Relaxed point defects in GaHgSbTe (Pmn21)

Each is one defect in a periodic cell, named by the atoms that it adds and removes. Nearby atoms may have rearranged, and its site needn't be the most stable one. Unless it was free, the lattice is the bulk crystal's, which may come from another functional.

One Te vacancy (Ga12Hg12Sb12Te11, charge +2), relaxed in r2SCAN:
47
Lattice="0 9.039 -6.368 0 9.039 6.368 13.2804 0 0" pbc="T T T"
Sb 2.214 9.944 -5.039
Sb 11.072 9.944 -5.039
Sb 6.642 10.028 -4.978
Hg 2.703 12.106 -3.499
Hg 10.586 12.111 -3.503
Ga 2.271 7.93 -3.288
Ga 6.638 7.946 -3.34
Ga 11.009 7.931 -3.287
Hg 6.647 12.079 -3.168
Sb 0 8.033 -1.87
Sb 4.461 8.039 -1.808
Sb 8.816 8.041 -1.811
Te 4.427 3.384 -1.439
Te 8.859 3.382 -1.438
Te 0.001 3.452 -1.442
Te 4.426 12.456 -1.367
Te 8.865 12.457 -1.367
Ga 4.453 10.097 -0.157
Ga 8.83 10.097 -0.158
Ga 4.456 1.082 -0.137
Ga 8.83 1.079 -0.135
Ga 0.002 1.168 -0.146
Hg 0 6.005 0.002
Hg 4.44 5.98 -0.02
Hg 8.829 5.979 -0.027
Hg 4.452 15.108 0.02
Hg 8.823 15.109 0.019
Ga 0.001 9.663 0.15
Hg 13.275 15.395 0.201
Sb 2.281 10.013 1.407
Sb 6.642 10.023 1.369
Sb 11.001 10.012 1.406
Te 6.638 5.624 1.741
Te 2.23 14.67 1.741
Te 11.044 14.671 1.744
Te 2.211 5.688 1.759
Te 11.061 5.69 1.751
Te 6.639 14.661 1.758
Ga 6.641 7.939 3.004
Ga 2.26 7.963 3.125
Ga 11.022 7.961 3.124
Hg 2.205 12.068 3.205
Hg 6.643 12.052 3.19
Hg 11.079 12.065 3.204
Sb 0 8.143 4.541
Sb 4.485 8.067 4.56
Sb 8.797 8.067 4.558

One Te vacancy (Ga12Hg12Sb12Te11, charge -2), relaxed in r2SCAN:
47
Lattice="0 9.039 -6.368 0 9.039 6.368 13.2804 0 0" pbc="T T T"
Sb 6.664 10.041 -4.995
Sb 11.226 9.959 -4.996
Sb 2.286 10.354 -4.72
Ga 2.272 7.996 -3.476
Hg 10.786 12.191 -3.478
Ga 11.167 7.881 -3.285
Ga 6.654 7.961 -3.315
Hg 6.533 12.121 -3.197
Sb 0.131 7.829 -1.838
Sb 4.426 8.034 -1.83
Sb 8.906 8.025 -1.843
Te 4.23 12.361 -1.593
Te 0.053 3.346 -1.485
Te 4.444 3.361 -1.459
Te 8.957 3.362 -1.447
Te 8.869 12.431 -1.431
Hg 0.009 12.167 -1.213
Hg 0.063 14.811 -0.884
Ga 0.08 9.867 -0.23
Ga 4.47 10.165 -0.189
Ga 8.929 1.071 -0.066
Ga 8.922 10.089 -0.144
Hg 4.431 14.82 -0.121
Ga 0.262 1.123 -0.039
Ga 4.34 1.069 -0.049
Hg 0.314 5.819 -0.011
Hg 4.336 5.987 0.001
Hg 8.91 5.979 -0.002
Hg 8.964 15.048 0.074
Sb 2.271 10.024 1.32
Sb 6.684 10.03 1.346
Sb 11.153 9.988 1.313
Te 2.116 14.745 1.56
Te 11.317 14.731 1.598
Te 6.672 5.701 1.747
Te 11.198 5.756 1.736
Te 6.665 14.696 1.715
Te 2.308 5.543 1.933
Ga 2.309 7.984 2.995
Hg 2.26 12.208 3.014
Hg 11.134 12.167 3.007
Ga 6.65 8.007 3.098
Ga 11.123 8.062 3.122
Hg 6.687 12.085 3.171
Sb 0.11 8.3 4.491
Sb 4.442 8.042 4.618
Sb 8.895 8.059 4.594

One Te vacancy (Ga12Hg12Sb12Te11, charge -1, atomic moments summing to 0.5 μB), loosely relaxed in r2SCAN:
47
Lattice="0 9.039 -6.368 0 9.039 6.368 13.2804 0 0" pbc="T T T"
Sb 11.23 9.944 -5.054
Sb 6.673 10.014 -5.021
Sb 2.271 10.351 -4.786
Ga 2.295 8.049 -3.473
Hg 10.778 12.133 -3.487
Ga 11.152 7.923 -3.296
Ga 6.653 7.951 -3.333
Hg 6.532 12.097 -3.229
Sb 0.128 7.95 -1.864
Sb 8.897 8.032 -1.853
Sb 4.441 8.042 -1.829
Te 4.216 12.351 -1.632
Te 4.468 3.349 -1.466
Te 0.047 3.371 -1.482
Te 8.93 3.358 -1.454
Te 8.869 12.42 -1.453
Hg 13.237 12.42 -1.178
Ga 0.076 9.998 -0.213
Ga 8.912 10.086 -0.157
Ga 4.483 10.177 -0.207
Hg 4.514 14.816 -0.223
Ga 0.261 1.086 -0.125
Ga 4.356 1.058 -0.065
Ga 8.926 1.058 -0.1
Hg 0.114 15.08 -0.147
Hg 0.29 5.933 -0.019
Hg 4.347 5.978 -0.025
Hg 8.895 5.982 -0.027
Hg 8.917 15.06 -0.016
Sb 2.278 10.011 1.316
Sb 6.683 10.03 1.328
Sb 11.146 9.973 1.314
Te 6.669 5.679 1.719
Te 11.189 5.703 1.697
Te 2.299 14.711 1.659
Te 6.672 14.685 1.696
Te 11.168 14.686 1.684
Te 2.293 5.503 1.88
Ga 2.311 7.912 2.962
Ga 6.645 7.987 3.049
Ga 11.128 7.977 3.084
Hg 2.256 12.092 3.106
Hg 6.686 12.081 3.144
Hg 11.128 12.053 3.1
Sb 0.11 8.132 4.484
Sb 8.889 8.067 4.534
Sb 4.45 8.052 4.576

One Te vacancy (Ga12Hg12Sb12Te11, charge -3, atomic moments summing to 0.5 μB), relaxed in r2SCAN:
47
Lattice="0 9.039 -6.368 0 9.039 6.368 13.2804 0 0" pbc="T T T"
Sb 11.165 10.039 -4.99
Sb 6.633 10.051 -5.006
Sb 2.236 10.338 -4.765
Ga 11.148 7.922 -3.359
Ga 2.251 8.028 -3.441
Ga 6.647 7.974 -3.326
Hg 6.456 12.101 -3.153
Hg 11.337 12.155 -3.107
Sb 8.903 8.06 -1.868
Sb 0.086 7.87 -1.848
Sb 4.422 8.052 -1.828
Te 4.118 12.354 -1.574
Te 4.437 3.343 -1.462
Te 0.038 3.351 -1.476
Te 8.943 3.366 -1.455
Te 8.835 12.412 -1.525
Hg 0.228 12.209 -1.228
Hg 0.209 14.832 -0.766
Ga 0.136 9.919 -0.236
Ga 8.91 10.14 -0.168
Ga 4.454 10.164 -0.167
Ga 4.317 1.044 -0.054
Ga 0.172 1.085 -0.056
Ga 8.912 1.061 -0.079
Hg 4.445 14.805 -0.095
Hg 0.184 5.864 -0.002
Hg 4.306 5.989 -0.013
Hg 8.902 6.018 -0.029
Hg 8.969 14.967 -0.035
Sb 6.683 10.03 1.342
Sb 11.163 10.033 1.273
Sb 2.283 9.963 1.366
Te 11.294 14.732 1.578
Te 2.158 14.757 1.638
Te 6.642 5.682 1.718
Te 11.128 5.729 1.729
Te 6.695 14.702 1.711
Te 2.259 5.532 1.89
Ga 2.301 7.933 3.029
Ga 11.109 8.052 3.032
Hg 2.235 12.163 3.031
Hg 11.135 12.176 3.008
Ga 6.645 7.982 3.073
Hg 6.689 12.089 3.162
Sb 0.067 8.265 4.469
Sb 4.449 8.009 4.622
Sb 8.895 8.058 4.554

One Sb vacancy (Ga12Hg12Sb11Te12, charge +3), relaxed in r2SCAN:
47
Lattice="0 9.039 -6.368 0 9.039 6.368 13.2804 0 0" pbc="T T T"
Sb 2.297 10.017 -4.975
Sb 6.639 9.962 -5.013
Sb 10.979 10.016 -4.975
Ga 6.638 7.948 -3.288
Ga 2.227 7.967 -3.286
Ga 11.048 7.965 -3.284
Hg 6.64 12.084 -3.336
Hg 2.32 12.035 -3.114
Hg 10.952 12.031 -3.111
Sb 13.278 8.057 -1.852
Sb 4.43 8.093 -1.806
Sb 8.845 8.09 -1.804
Te 0 3.426 -1.495
Te 4.519 12.442 -1.454
Te 8.755 12.444 -1.45
Te 13.278 12.409 -1.491
Te 4.501 3.437 -1.411
Te 8.786 3.442 -1.41
Ga 4.465 1.139 -0.159
Ga 8.811 1.142 -0.16
Ga 0.001 10.098 -0.183
Ga 4.461 10.148 -0.139
Ga 8.813 10.147 -0.14
Hg 4.519 14.998 -0.109
Hg 8.756 15.008 -0.109
Hg 4.454 6.037 -0.025
Hg 8.828 6.039 -0.015
Hg 13.277 6.054 -0.035
Ga 13.278 1.584 0.309
Hg 13.279 14.23 0.686
Sb 2.206 10.116 1.328
Sb 11.072 10.115 1.323
Sb 6.638 10.025 1.38
Te 2.184 5.596 1.736
Te 11.096 5.597 1.744
Te 6.636 5.672 1.748
Te 6.638 14.704 1.748
Te 2.426 14.683 1.81
Te 10.85 14.684 1.81
Ga 2.703 7.928 2.663
Ga 10.574 7.932 2.664
Ga 6.635 7.975 3.041
Hg 6.646 12.105 3.109
Hg 2.338 12.037 3.265
Hg 10.946 12.036 3.261
Sb 4.471 8.085 4.576
Sb 8.799 8.091 4.572

One Sb vacancy (Ga12Hg12Sb11Te12, charge -3), relaxed in r2SCAN:
47
Lattice="0 9.039 -6.368 0 9.039 6.368 13.2804 0 0" pbc="T T T"
Sb 6.642 9.978 -5.006
Sb 2.197 10.032 -4.867
Sb 11.085 10.034 -4.867
Ga 2.18 7.875 -3.292
Ga 6.639 7.947 -3.262
Ga 11.098 7.879 -3.29
Hg 6.642 12.036 -3.196
Hg 2.149 12.019 -2.995
Hg 11.134 12.022 -2.993
Sb 4.405 8.016 -1.785
Sb 8.871 8.018 -1.786
Sb -0.001 8.042 -1.733
Te 4.399 3.307 -1.466
Te 8.879 3.309 -1.468
Te 13.278 3.32 -1.411
Te 4.482 12.404 -1.346
Te 8.801 12.407 -1.347
Te 0.002 12.499 -1.225
Ga 0 0.967 -0.054
Ga 4.363 1.017 -0.09
Ga 8.919 1.018 -0.092
Ga 0 10.115 -0.061
Ga 4.397 10.077 -0.073
Ga 8.88 10.079 -0.073
Hg 4.424 5.911 -0.03
Hg 8.844 5.915 -0.032
Hg 13.278 5.89 -0.014
Hg 4.326 15.062 0.143
Hg 8.949 15.063 0.141
Sb 6.639 9.889 1.401
Sb 2.216 9.895 1.454
Sb 11.062 9.898 1.451
Te 1.945 14.73 1.623
Te 11.331 14.735 1.624
Te 2.247 5.53 1.734
Te 11.024 5.528 1.729
Te 6.636 5.643 1.789
Te 6.639 14.669 1.802
Hg 2.161 12.175 3.024
Hg 11.113 12.178 3.02
Ga 2.088 7.781 3.186
Ga 11.184 7.779 3.179
Ga 6.637 7.916 3.221
Hg 6.639 11.979 3.165
Hg 13.272 8.262 4.518
Sb 4.37 7.993 4.582
Sb 8.907 7.995 4.581

One Sb vacancy (Ga12Hg12Sb11Te12, charge +1), loosely relaxed in r2SCAN:
47
Lattice="0 9.039 -6.368 0 9.039 6.368 13.2804 0 0" pbc="T T T"
Sb 6.635 9.968 -5.016
Sb 2.298 10.043 -4.873
Sb 10.985 10.035 -4.876
Ga 2.219 7.856 -3.326
Ga 6.639 7.919 -3.289
Ga 11.055 7.851 -3.326
Hg 6.641 12.034 -3.252
Hg 11.145 11.978 -2.955
Hg 2.138 11.982 -2.947
Sb 4.412 7.999 -1.808
Sb 8.864 7.998 -1.806
Sb 13.276 8.03 -1.847
Te 4.434 3.376 -1.478
Te 8.843 3.376 -1.474
Te 13.276 3.263 -1.434
Te 4.494 12.395 -1.409
Te 8.789 12.392 -1.411
Te 13.278 12.484 -1.233
Hg 0.027 16.629 -0.405
Ga -0.001 10.064 -0.171
Ga 4.412 1.096 -0.145
Ga 8.861 1.094 -0.138
Ga 4.442 10.074 -0.135
Ga 8.835 10.071 -0.133
Hg 4.446 5.934 -0.019
Hg 8.829 5.935 -0.014
Hg 13.279 5.998 -0.04
Hg 4.304 14.899 0.144
Hg 8.968 14.899 0.132
Ga 0.001 1.171 0.182
Sb 6.637 9.935 1.395
Sb 2.201 10.064 1.362
Sb 11.079 10.068 1.363
Te 1.916 14.724 1.574
Te 11.352 14.724 1.572
Te 6.639 14.672 1.733
Te 2.178 5.565 1.784
Te 6.635 5.618 1.779
Te 11.098 5.567 1.783
Ga 2.707 7.897 2.742
Ga 10.57 7.9 2.74
Ga 6.635 7.911 3.122
Hg 6.642 12.06 3.105
Hg 2.213 12.193 3.12
Hg 11.055 12.209 3.111
Sb 4.465 7.957 4.681
Sb 8.809 7.961 4.678

One Sb vacancy (Ga12Hg12Sb11Te12, charge -1), relaxed in r2SCAN:
47
Lattice="0 9.039 -6.368 0 9.039 6.368 13.2804 0 0" pbc="T T T"
Sb 2.273 9.934 -4.919
Sb 11.005 9.932 -4.92
Sb 6.636 9.988 -4.937
Ga 2.179 7.796 -3.284
Ga 11.092 7.793 -3.282
Ga 6.637 7.89 -3.273
Hg 2.113 12.042 -3.113
Hg 6.645 12.037 -3.136
Hg 11.177 12.041 -3.12
Sb 4.403 7.986 -1.794
Sb 8.869 7.978 -1.791
Sb 13.276 7.997 -1.753
Te 13.277 3.343 -1.464
Te 4.4 3.333 -1.443
Te 8.877 3.332 -1.44
Te 4.419 12.37 -1.406
Te 8.869 12.368 -1.408
Te 0.001 12.414 -1.291
Ga 4.455 1.041 -0.12
Ga 8.819 1.039 -0.117
Ga 0 10.061 -0.074
Ga 4.405 10.059 -0.105
Ga 8.875 10.056 -0.106
Hg 4.402 5.928 0.015
Hg 8.875 5.926 0.025
Hg -0.001 5.969 0.1
Ga 13.278 1.35 0.191
Hg 8.946 14.946 0.154
Hg 4.321 14.951 0.151
Sb 2.233 9.92 1.439
Sb 6.64 9.928 1.378
Sb 11.048 9.919 1.439
Te 1.919 14.703 1.582
Te 11.349 14.701 1.582
Te 6.635 5.592 1.766
Te 6.633 14.618 1.787
Te 2.235 5.655 1.859
Te 11.047 5.66 1.862
Hg 2.259 12.192 2.99
Hg 11.012 12.191 2.992
Ga 6.641 7.894 3.087
Hg 6.639 11.982 3.191
Ga 2.33 7.962 3.293
Ga 10.95 7.969 3.299
Hg 0.002 8.132 4.291
Sb 4.539 7.957 4.666
Sb 8.74 7.955 4.67

One Sb vacancy (Ga12Hg12Sb11Te12, charge +2, atomic moments summing to 0.5 μB), relaxed in r2SCAN:
47
Lattice="0 9.039 -6.368 0 9.039 6.368 13.2804 0 0" pbc="T T T"
Sb 2.179 10.036 -5.024
Sb 6.637 9.999 -4.991
Sb 11.092 10.033 -5.022
Ga 2.234 8.032 -3.3
Ga 6.639 7.987 -3.265
Ga 11.042 8.027 -3.301
Hg 6.638 12.111 -3.283
Hg 2.289 12.043 -3.172
Hg 10.987 12.039 -3.169
Sb 13.278 8.07 -1.855
Sb 4.422 8.102 -1.786
Sb 8.854 8.096 -1.785
Te -0.001 12.41 -1.474
Te 0 3.395 -1.418
Te 4.473 3.409 -1.406
Te 8.812 3.411 -1.406
Te 4.476 12.441 -1.448
Te 8.8 12.44 -1.447
Ga 13.275 1.006 -0.227
Ga -0.001 10.093 -0.165
Ga 4.421 1.133 -0.08
Ga 8.853 1.134 -0.08
Hg 13.277 6.028 -0.076
Ga 4.45 10.155 -0.114
Ga 8.823 10.152 -0.117
Hg 4.523 14.996 -0.102
Hg 8.754 14.997 -0.106
Hg 4.442 6.005 -0.04
Hg 8.838 6.004 -0.035
Hg -0.001 14.243 0.689
Sb 6.638 10.046 1.396
Sb 2.199 10.139 1.358
Sb 11.076 10.137 1.355
Te 2.174 5.633 1.748
Te 11.104 5.633 1.751
Te 6.637 5.683 1.751
Te 2.426 14.719 1.822
Te 6.639 14.725 1.777
Te 10.85 14.715 1.819
Ga 2.701 7.957 2.703
Ga 10.578 7.958 2.703
Ga 6.639 7.985 3.051
Hg 6.645 12.12 3.148
Hg 2.251 12.091 3.282
Hg 11.034 12.088 3.278
Sb 4.484 8.106 4.604
Sb 8.793 8.109 4.602

One Sb vacancy (Ga12Hg12Sb11Te12, charge -2, atomic moments summing to 0.6 μB), loosely relaxed in r2SCAN:
47
Lattice="0 9.039 -6.368 0 9.039 6.368 13.2804 0 0" pbc="T T T"
Sb 6.638 9.986 -4.961
Sb 2.212 9.98 -4.916
Sb 11.065 9.981 -4.914
Ga 2.18 7.846 -3.299
Ga 11.095 7.847 -3.297
Ga 6.637 7.913 -3.267
Hg 2.116 12.026 -3.078
Hg 6.643 12.03 -3.146
Hg 11.172 12.032 -3.082
Sb 4.399 7.995 -1.79
Sb 8.875 7.991 -1.789
Sb 13.278 8.014 -1.747
Te 4.392 3.312 -1.447
Te 8.885 3.314 -1.446
Te 13.276 3.341 -1.422
Te 4.432 12.379 -1.383
Te 8.853 12.379 -1.385
Te 0.003 12.447 -1.257
Ga 4.408 1.023 -0.09
Ga 8.868 1.024 -0.088
Ga 13.277 1.054 -0.057
Ga 0.001 10.079 -0.067
Ga 4.398 10.062 -0.09
Ga 8.88 10.061 -0.093
Hg 4.406 5.911 -0.006
Hg 8.868 5.912 0.002
Hg -0.001 5.941 0.063
Hg 4.327 14.991 0.145
Hg 8.944 14.987 0.145
Sb 6.64 9.921 1.389
Sb 11.055 9.925 1.449
Sb 2.224 9.92 1.452
Te 1.935 14.72 1.598
Te 11.338 14.723 1.597
Te 2.24 5.611 1.818
Te 6.635 5.607 1.773
Te 11.041 5.623 1.823
Te 6.635 14.634 1.798
Hg 2.189 12.195 3.017
Hg 11.082 12.199 3.015
Ga 6.638 7.899 3.129
Hg 6.639 11.982 3.194
Ga 2.232 7.895 3.256
Ga 11.043 7.911 3.26
Hg 0.001 8.255 4.431
Sb 4.473 7.974 4.634
Sb 8.802 7.975 4.637

One Hg vacancy (Ga12Hg11Sb12Te12, charge -2), relaxed in r2SCAN:
47
Lattice="0 9.039 -6.368 0 9.039 6.368 13.2804 0 0" pbc="T T T"
Sb 2.171 10.013 -4.984
Sb 6.639 10.027 -5.005
Sb 11.107 10.015 -4.982
Ga 2.183 7.9 -3.339
Ga 11.091 7.903 -3.337
Ga 6.638 7.962 -3.312
Hg 2.073 12.056 -3.164
Hg 6.64 12.071 -3.176
Hg 11.205 12.06 -3.164
Sb 4.404 8.046 -1.829
Sb 8.869 8.046 -1.827
Sb 13.277 8.067 -1.79
Te 4.406 3.374 -1.458
Te 8.875 3.376 -1.461
Te 13.278 3.33 -1.448
Te 4.396 12.41 -1.441
Te 8.883 12.411 -1.441
Te 0.001 12.543 -1.313
Ga 13.279 0.958 -0.22
Ga 0 10.166 -0.153
Ga 4.392 1.064 -0.118
Ga 8.886 1.066 -0.119
Ga 4.39 10.104 -0.118
Ga 8.887 10.105 -0.118
Hg 4.404 5.989 -0.02
Hg 8.868 5.987 -0.019
Hg 13.277 5.956 -0.036
Hg 4.292 15.035 0.072
Hg 8.978 15.037 0.075
Sb 2.189 10.038 1.404
Sb 6.639 9.99 1.363
Sb 11.09 10.039 1.402
Te 1.951 14.747 1.604
Te 11.326 14.753 1.6
Te 6.635 14.705 1.709
Te 2.207 5.675 1.762
Te 6.636 5.671 1.761
Te 11.066 5.677 1.763
Hg 11.077 12.267 3.039
Ga 2.075 7.997 3.126
Ga 6.639 7.972 3.124
Ga 11.2 7.999 3.124
Hg 6.64 12.078 3.148
Hg 2.203 12.259 3.05
Sb 4.378 8.036 4.57
Sb 8.899 8.037 4.57
Sb 13.276 7.738 4.764

One Hg vacancy (Ga12Hg11Sb12Te12, charge -1, atomic moments summing to 0.5 μB), relaxed in r2SCAN:
47
Lattice="0 9.039 -6.368 0 9.039 6.368 13.2804 0 0" pbc="T T T"
Sb 2.208 10.026 -4.957
Sb 6.639 10.034 -5.006
Sb 11.071 10.027 -4.957
Ga 2.187 7.893 -3.339
Ga 11.091 7.895 -3.339
Ga 6.641 7.964 -3.313
Hg 6.636 12.06 -3.163
Hg 2.093 12.044 -3.11
Hg 11.184 12.044 -3.107
Sb 4.405 8.036 -1.832
Sb 8.873 8.037 -1.83
Sb -0.001 8.064 -1.798
Te -0.001 3.353 -1.471
Te 4.402 3.381 -1.48
Te 8.881 3.383 -1.482
Te 4.409 12.396 -1.406
Te 8.866 12.399 -1.409
Te 0 12.522 -1.288
Ga -0.001 1.071 -0.101
Ga 4.401 1.087 -0.128
Ga 8.878 1.089 -0.129
Ga 0.002 10.138 -0.143
Ga 4.403 10.079 -0.107
Ga 8.876 10.082 -0.109
Hg 4.423 5.975 -0.032
Hg 8.849 5.977 -0.029
Hg 13.275 5.967 -0.031
Hg 4.31 15.003 0.104
Hg 8.961 15.006 0.098
Sb 2.186 10.029 1.418
Sb 6.64 9.978 1.377
Sb 11.094 10.028 1.413
Te 1.919 14.769 1.556
Te 11.35 14.772 1.554
Te 6.637 14.697 1.727
Te 2.215 5.631 1.753
Te 6.635 5.645 1.758
Te 11.058 5.632 1.754
Hg 2.203 12.283 3.02
Hg 11.077 12.282 3.013
Ga 2.233 7.929 3.088
Ga 6.636 7.946 3.099
Ga 11.042 7.932 3.086
Hg 6.641 12.076 3.141
Sb 4.428 8.015 4.61
Sb 8.846 8.019 4.608
Sb 13.276 8.058 4.561

One Ga vacancy (Ga11Hg12Sb12Te12, charge -3), loosely relaxed in r2SCAN:
47
Lattice="0 9.039 -6.368 0 9.039 6.368 13.2804 0 0" pbc="T T T"
Sb 1.902 9.984 -5.152
Sb 11.382 9.985 -5.152
Sb 6.641 10.003 -5.011
Ga 6.639 7.981 -3.279
Ga 2.198 8.068 -3.349
Ga 11.079 8.072 -3.347
Hg 2.224 11.901 -3.252
Hg 11.058 11.905 -3.255
Hg 6.642 12.067 -3.21
Sb -0.001 8.084 -1.789
Sb 4.403 8.055 -1.799
Sb 8.874 8.054 -1.798
Te 4.399 3.349 -1.411
Te 8.89 3.348 -1.411
Te 0.002 12.435 -1.43
Te 4.408 12.42 -1.438
Te 8.877 12.42 -1.438
Te -0.001 3.244 -1.325
Hg 13.279 5.841 -0.238
Hg 0.007 15.132 -0.185
Ga 0.002 10.143 -0.103
Ga 4.414 10.117 -0.11
Ga 8.87 10.116 -0.111
Ga 4.301 1.056 0.011
Ga 8.982 1.055 0.014
Hg 4.346 5.973 0
Hg 8.927 5.971 0
Hg 4.37 15.08 -0.004
Hg 8.914 15.081 -0.005
Sb 2.215 10.028 1.408
Sb 6.642 10.025 1.393
Sb 11.069 10.027 1.407
Te 11.13 5.632 1.749
Te 6.637 5.688 1.742
Te 6.642 14.706 1.747
Te 2.146 5.633 1.751
Te 2.165 14.724 1.767
Te 11.12 14.73 1.764
Ga 2.094 7.932 3.081
Ga 11.19 7.932 3.082
Ga 6.641 7.973 3.122
Hg 2.087 12.123 3.198
Hg 6.644 12.074 3.231
Hg 11.196 12.131 3.187
Sb 4.377 8.102 4.555
Sb 8.904 8.104 4.556
Sb 0.001 8.362 4.67

One Ga vacancy (Ga11Hg12Sb12Te12, charge -2, atomic moments summing to 0.5 μB), relaxed in r2SCAN:
47
Lattice="0 9.039 -6.368 0 9.039 6.368 13.2804 0 0" pbc="T T T"
Sb 1.952 9.944 -5.201
Sb 11.333 9.945 -5.198
Sb 6.643 10.002 -4.973
Ga 2.19 8.032 -3.374
Ga 11.083 8.036 -3.371
Ga 6.638 7.962 -3.26
Hg 2.201 11.95 -3.338
Hg 11.085 11.952 -3.337
Hg 6.646 12.078 -3.195
Sb 8.892 8.049 -1.804
Sb 4.384 8.051 -1.807
Sb 13.278 8.084 -1.814
Te 0.004 12.407 -1.471
Te 4.371 12.404 -1.478
Te 8.916 12.404 -1.474
Te 4.41 3.358 -1.403
Te 8.877 3.36 -1.401
Te 0.001 3.261 -1.278
Hg 0 5.865 -0.229
Hg 0.001 15.045 -0.154
Ga 0.003 10.125 -0.111
Ga 4.403 10.113 -0.118
Ga 8.879 10.112 -0.118
Ga 4.352 1.068 0.007
Ga 8.934 1.069 0.008
Hg 4.352 5.978 0.01
Hg 8.92 5.979 0.016
Hg 4.38 15.042 -0.013
Hg 8.901 15.044 -0.014
Sb 6.641 10.034 1.377
Sb 2.205 10.063 1.418
Sb 11.08 10.062 1.417
Te 6.635 5.679 1.745
Te 6.64 14.698 1.745
Te 2.128 5.702 1.786
Te 11.15 5.704 1.788
Te 2.175 14.695 1.757
Te 11.106 14.697 1.757
Ga 2.176 8.005 3.123
Ga 6.641 7.975 3.091
Ga 11.108 8.007 3.126
Hg 2.09 12.13 3.241
Hg 6.646 12.079 3.22
Hg 11.192 12.132 3.234
Sb 4.427 8.1 4.588
Sb 8.856 8.102 4.588
Sb 0.004 8.284 4.724

One interstitial Te atom (Ga12Hg12Sb12Te13, charge -2), loosely relaxed in r2SCAN:
49
Lattice="0 9.039 -6.368 0 9.039 6.368 13.2804 0 0" pbc="T T T"
Sb 11.103 9.46 -5.103
Sb 6.698 10.097 -5.021
Sb 2.301 10.081 -4.884
Ga 2.221 7.872 -3.376
Ga 6.69 8.005 -3.375
Ga 11.214 7.697 -3.212
Hg 6.72 12.139 -3.205
Hg 2.273 12.151 -3.076
Hg 11.064 11.284 -3.043
Te 8.377 3.4 -2.117
Sb 4.443 7.983 -1.911
Sb 8.909 8.039 -1.854
Sb 0.1 7.947 -1.727
Te 4.36 3.413 -1.51
Te 13.235 12.349 -1.448
Te 4.512 12.43 -1.374
Te 8.934 12.414 -1.406
Te 13.12 3.401 -1.329
Hg 9.011 5.831 -0.296
Ga 4.367 10.04 -0.256
Ga 8.878 1.577 -0.155
Ga 4.456 1.151 -0.107
Ga 0.065 10.081 -0.133
Ga 8.854 10.106 -0.141
Hg 4.323 15.151 -0.06
Hg 13.21 15.181 -0.126
Hg 4.629 5.997 -0.014
Hg 9.004 15.24 -0.045
Ga 0.096 1.123 0.058
Hg 13.235 6.076 0.238
Te 10.167 3.683 0.904
Sb 6.561 9.834 1.196
Sb 11.1 10.012 1.3
Sb 2.244 10.019 1.364
Te 6.616 14.803 1.565
Te 11.125 14.508 1.72
Te 2.145 14.624 1.665
Te 2.416 5.64 1.753
Te 6.794 5.715 1.79
Te 11.713 5.814 2.536
Hg 6.16 12.093 2.611
Ga 2.255 7.952 3.02
Ga 6.698 7.988 3.112
Ga 11.092 8.199 3.16
Hg 10.932 11.968 3.203
Hg 1.957 12.013 3.266
Sb 4.432 8.159 4.534
Sb 0.096 8.294 4.567
Sb 8.879 8.357 4.627

One interstitial Te atom (Ga12Hg12Sb12Te13, charge -1, atomic moments summing to 0.6 μB), loosely relaxed in r2SCAN:
49
Lattice="0 9.039 -6.368 0 9.039 6.368 13.2804 0 0" pbc="T T T"
Sb 11.147 9.675 -5.041
Sb 6.657 10.103 -5.022
Sb 2.286 10.053 -4.937
Ga 2.201 7.886 -3.383
Ga 6.628 8.008 -3.397
Ga 11.116 7.716 -3.309
Hg 6.669 12.149 -3.214
Hg 2.246 12.088 -3.111
Hg 11.112 11.449 -2.958
Te 8.502 3.305 -1.944
Sb 4.413 8.019 -1.907
Sb 8.854 8.116 -1.913
Sb 0.029 7.996 -1.82
Te 4.334 3.423 -1.509
Te 13.171 3.427 -1.383
Te 0.015 12.353 -1.365
Te 4.477 12.434 -1.391
Te 8.891 12.417 -1.421
Hg 8.911 5.978 -0.299
Ga 4.387 10.06 -0.236
Ga 0.103 1.133 -0.051
Ga 4.446 1.154 -0.147
Ga 8.905 1.418 -0.067
Ga 0.062 10.044 -0.116
Ga 8.841 10.119 -0.134
Hg 8.952 15.131 -0.071
Hg 13.255 15.174 -0.075
Hg 4.606 6.021 -0.046
Hg 4.395 15.108 -0.017
Hg 0.09 6.115 0.13
Te 10.2 3.933 0.908
Sb 6.572 9.859 1.235
Sb 11.084 9.971 1.303
Sb 2.253 9.97 1.363
Te 6.65 14.746 1.65
Te 11.104 14.515 1.696
Te 2.172 14.629 1.681
Te 2.434 5.615 1.753
Te 6.752 5.715 1.768
Te 11.853 5.774 2.492
Hg 6.234 12.047 2.777
Ga 2.258 7.917 3.037
Ga 6.654 7.971 3.106
Ga 11.012 8.12 3.148
Hg 11.001 11.943 3.187
Hg 1.983 12.001 3.198
Sb 0.05 8.221 4.535
Sb 4.424 8.114 4.562
Sb 8.834 8.258 4.64

One interstitial Sb atom (Ga12Hg12Sb13Te12, charge +1), loosely relaxed in r2SCAN:
49
Lattice="0 9.039 -6.368 0 9.039 6.368 13.2804 0 0" pbc="T T T"
Sb 6.584 10.031 -5.083
Sb 11.13 10.021 -5.07
Sb 2.211 10.029 -4.927
Ga 6.558 7.966 -3.447
Ga 11.154 7.956 -3.432
Ga 2.221 7.907 -3.311
Hg 2.2 12.108 -3.159
Hg 11.17 11.764 -2.972
Hg 6.523 11.724 -2.942
Sb 8.854 8.494 -2.188
Sb 4.444 8.038 -1.831
Sb 13.277 8.037 -1.838
Te 8.905 3.193 -1.651
Te 0.066 3.39 -1.482
Te 4.392 3.418 -1.472
Te 8.852 12.453 -1.407
Te 0.055 12.368 -1.301
Te 4.353 12.366 -1.296
Hg 8.78 6.489 -0.499
Ga 8.866 1.033 -0.15
Ga 0.077 1.119 -0.141
Ga 4.342 1.152 -0.13
Hg 13.228 5.968 -0.067
Ga 0.061 10.031 -0.097
Ga 4.37 10.032 -0.088
Ga 8.855 10.172 -0.109
Hg 4.528 5.999 -0.022
Hg 8.842 15.026 0.025
Hg 4.489 15.077 0.016
Hg 13.233 15.061 0.021
Sb 8.781 4.566 1.242
Sb 6.625 9.937 1.335
Sb 11.089 9.906 1.322
Sb 2.215 9.894 1.436
Te 2.203 5.616 1.712
Te 2.22 14.68 1.703
Te 6.654 14.634 1.775
Te 11.051 14.636 1.765
Te 11.387 5.544 2.142
Te 6.231 5.572 2.247
Ga 2.211 7.859 3.119
Ga 6.627 8.023 3.149
Ga 11.068 7.98 3.129
Hg 11.233 11.958 3.089
Hg 2.24 12.081 3.057
Hg 6.541 11.955 3.153
Sb 8.852 8.011 4.59
Sb 0.007 8.068 4.599
Sb 4.406 8.101 4.616
